Relaxed crystal structures

Y4Bi2O (I4/mmm), relaxed in r2SCAN+rVV10:
{"group": "I4/mmm", "cell": {"a": 4.49, "c": 17.455}, "sites": [["Y", "4c", 0, 0.5, 0], ["Y", "4e", 0, 0, 0.1817], ["Bi", "4e", 0, 0, 0.3634], ["O", "2a", 0, 0, 0]]}

Bi2Nb5O4 (I4/mmm), relaxed in r2SCAN+rVV10:
{"group": "I4/mmm", "cell": {"a": 4.171, "c": 22.393}, "sites": [["Nb", "2a", 0, 0, 0], ["Nb", "8g", 0, 0.5, 0.0941], ["Bi", "4e", 0, 0, 0.1927], ["O", "4c", 0, 0.5, 0], ["O", "4e", 0, 0, 0.4115]]}

Y9Bi5O5 (P4/n), relaxed in r2SCAN+rVV10:
{"group": "P4/n", "origin": 2, "cell": {"a": 9.928, "c": 8.899}, "sites": [["Y", "8g", 0.333, 0.4758, -0.002], ["Y", "8g", 0.4559, 0.6452, 0.3379], ["Y", "2c", 0.25, 0.25, 0.3242], ["Bi", "8g", 0.5553, 0.3453, 0.3024], ["Bi", "2c", 0.75, 0.75, 0.3177], ["O", "8g", 0.4764, 0.6296, 0.0842], ["O", "2c", 0.25, 0.25, 0.0633]]}

Sc9Bi5O5 (P4/n), relaxed in r2SCAN+rVV10:
{"group": "P4/n", "origin": 2, "cell": {"a": 9.354, "c": 8.429}, "sites": [["Sc", "8g", 0.3347, 0.4736, -0.0011], ["Sc", "8g", 0.4572, 0.6445, 0.3266], ["Sc", "2c", 0.25, 0.25, 0.3118], ["Bi", "8g", 0.5562, 0.3444, 0.3112], ["Bi", "2c", 0.75, 0.75, 0.3311], ["O", "8g", 0.4753, 0.6318, 0.078], ["O", "2c", 0.25, 0.25, 0.0583]]}

Ti2BiO (P21/m), relaxed in r2SCAN+rVV10:
{"group": "P2_1/m", "cell": {"a": 3.811, "b": 4.231, "c": 8.333, "beta": 90.77}, "sites": [["Ti", "2e", 0.2241, 0.25, 0.4499], ["Ti", "2e", 0.7685, 0.25, 0.787], ["Bi", "2e", 0.7346, 0.25, 0.1556], ["O", "2e", 0.7309, 0.25, 0.5432]]}

Sc9Bi5O5 (C2/m), relaxed in r2SCAN+rVV10:
{"group": "C2/m", "cell": {"a": 5.949, "b": 29.445, "c": 8.435, "beta": 89.38}, "sites": [["Sc", "4g", 0, 0.0557, 0], ["Sc", "4g", 0, 0.4513, 0], ["Sc", "4g", 0, 0.3477, 0], ["Sc", "4g", 0, 0.2378, 0], ["Sc", "4i", 0.2426, 0, 0.3213], ["Sc", "8j", 0.7379, 0.1001, 0.32], ["Sc", "8j", 0.2689, 0.2011, 0.3226], ["Bi", "4i", 0.7434, 0, 0.3182], ["Bi", "8j", 0.2395, 0.1005, 0.3135], ["Bi", "8j", 0.7675, 0.1989, 0.3176], ["O", "4i", 0.2386, 0, 0.0649], ["O", "8j", 0.724, 0.0976, 0.0757], ["O", "8j", 0.292, 0.2066, 0.0762]]}

Sc9Bi5O5 (P-1), relaxed in r2SCAN+rVV10:
{"group": "P-1", "cell": {"a": 9.357, "b": 9.353, "c": 9.411, "alpha": 66.58, "beta": 78.59, "gamma": 90.05}, "sites": [["Sc", "2i", 0.3345, 0.4732, -0.0004], ["Sc", "2i", 0.1656, 0.0277, -0.001], ["Sc", "2i", 0.0266, 0.3342, 0.0013], ["Sc", "2i", 0.4727, 0.1647, 0.001], ["Sc", "2i", 0.3918, 0.5158, 0.3229], ["Sc", "2i", 0.9787, 0.7263, 0.3252], ["Sc", "2i", 0.7906, 0.3253, 0.3261], ["Sc", "2i", 0.5805, 0.913, 0.326], ["Sc", "2i", 0.1858, 0.1238, 0.3165], ["Bi", "2i", 0.4935, 0.2196, 0.3122], ["Bi", "2i", 0.8811, 0.0283, 0.3175], ["Bi", "2i", 0.0931, 0.431, 0.3119], ["Bi", "2i", 0.2822, 0.8203, 0.3116], ["Bi", "2i", 0.686, 0.6211, 0.3223], ["O", "2i", 0.4599, 0.602, 0.0753], ["O", "2i", 0.0102, 0.8376, 0.0761], ["O", "2i", 0.8528, 0.4441, 0.0776], ["O", "2i", 0.6164, 0.9941, 0.0774], ["O", "2i", 0.2369, 0.2245, 0.0629]]}
